Relaxed point defects in Y2CaPd2 (C2/m)

Each is one defect in a periodic cell, named by the atoms that it adds and removes. Nearby atoms may have rearranged, and its site needn't be the most stable one. Unless it was free, the lattice is the bulk crystal's, which may come from another functional.

One interstitial H atom (Ca4HPd8Y8, net moment 0.5 μB), relaxed in r2SCAN with the lattice free:
21
Lattice="7.0814 -1.8567 -0.0215 7.0815 5.5708 -0.0205 -9.7528 -1.856 9.7757" pbc="T T T"
Y 12.281 3.708 0.033
Y 5.258 1.865 0.085
Pd 7.163 -0.024 1.414
Pd 7.178 3.734 1.435
Pd 2.945 1.879 1.947
Pd 9.977 3.688 1.984
Ca 4.813 -0.014 3.22
Ca 4.871 3.723 3.254
Y 1.209 0.05 3.496
Y 8.312 1.796 3.463
H 1.259 1.855 4.852
Y 3.075 1.856 6.217
Y -3.858 0.006 6.35
Ca -0.471 -1.867 6.506
Ca -0.424 1.868 6.466
Pd -5.608 -1.809 7.808
Pd 1.47 -0.047 7.782
Pd -2.782 -1.91 8.314
Pd -2.766 1.911 8.308
Y -7.89 -1.857 9.713
Y -0.83 -0.005 9.669
